Relaxed structures from a DFT study of gaseous SiH2(NEt2); name: (diethylamido)dihydridosilicon

They can include metastable forms and fragments. An ion may have rearranged or come apart. Learned potentials proposed many of the starting structures.

The neutral form of SiH2(NEt2) (4 C, 12 H, 1 N and 1 Si atoms, doublet), relaxed in ωB97X-D3(BJ):
18
pbc="F F F"
Si 2.244 0.495 -0.688
H 2.282 0.638 -2.177
H 2.69 1.763 -0.03
C -0.478 -2.019 -0.49
C -0.259 -0.616 -1.053
N 0.603 0.234 -0.239
C 0.144 0.549 1.11
C -1.136 1.382 1.131
H 0.486 -2.529 -0.334
H -1.011 -1.997 0.473
H -1.081 -2.623 -1.187
H 0.197 -0.689 -2.053
H -1.233 -0.116 -1.202
H -0.001 -0.373 1.702
H 0.948 1.11 1.613
H -1.993 0.829 0.714
H -1.007 2.305 0.545
H -1.395 1.658 2.165

The cation of SiH2(NEt2) (4 C, 12 H, 1 N and 1 Si atoms, charge +1, singlet), relaxed in ωB97X-D3(BJ):
18
pbc="F F F"
Si 2.053 0.811 -0.829
H 2.454 0.442 -2.193
H 2.874 1.662 0.041
C -0.525 -1.964 -0.455
C -0.256 -0.606 -1.086
N 0.631 0.249 -0.255
C 0.17 0.572 1.121
C -1.168 1.296 1.139
H 0.412 -2.497 -0.235
H -1.113 -1.883 0.471
H -1.108 -2.577 -1.159
H 0.226 -0.727 -2.069
H -1.191 -0.052 -1.256
H 0.123 -0.37 1.687
H 0.948 1.19 1.595
H -1.99 0.659 0.782
H -1.137 2.21 0.527
H -1.404 1.585 2.173

The anion of SiH2(NEt2) (4 C, 12 H, 1 N and 1 Si atoms, charge -1, singlet), relaxed in ωB97X-D3(BJ):
18
pbc="F F F"
Si -0.46 -1.48 1.448
H -0.393 -2.423 0.208
H -1.998 -1.473 1.475
C 2.311 0.042 0.08
C 1.154 0.692 0.854
N -0.156 0.121 0.611
C -0.618 0.357 -0.743
C -2.137 0.305 -0.879
H 2.175 0.139 -1.011
H 2.361 -1.033 0.321
H 3.28 0.506 0.343
H 1.365 0.597 1.933
H 1.137 1.781 0.622
H -0.183 -0.369 -1.47
H -0.273 1.362 -1.07
H -2.443 0.546 -1.913
H -2.609 1.026 -0.19
H -2.512 -0.695 -0.619
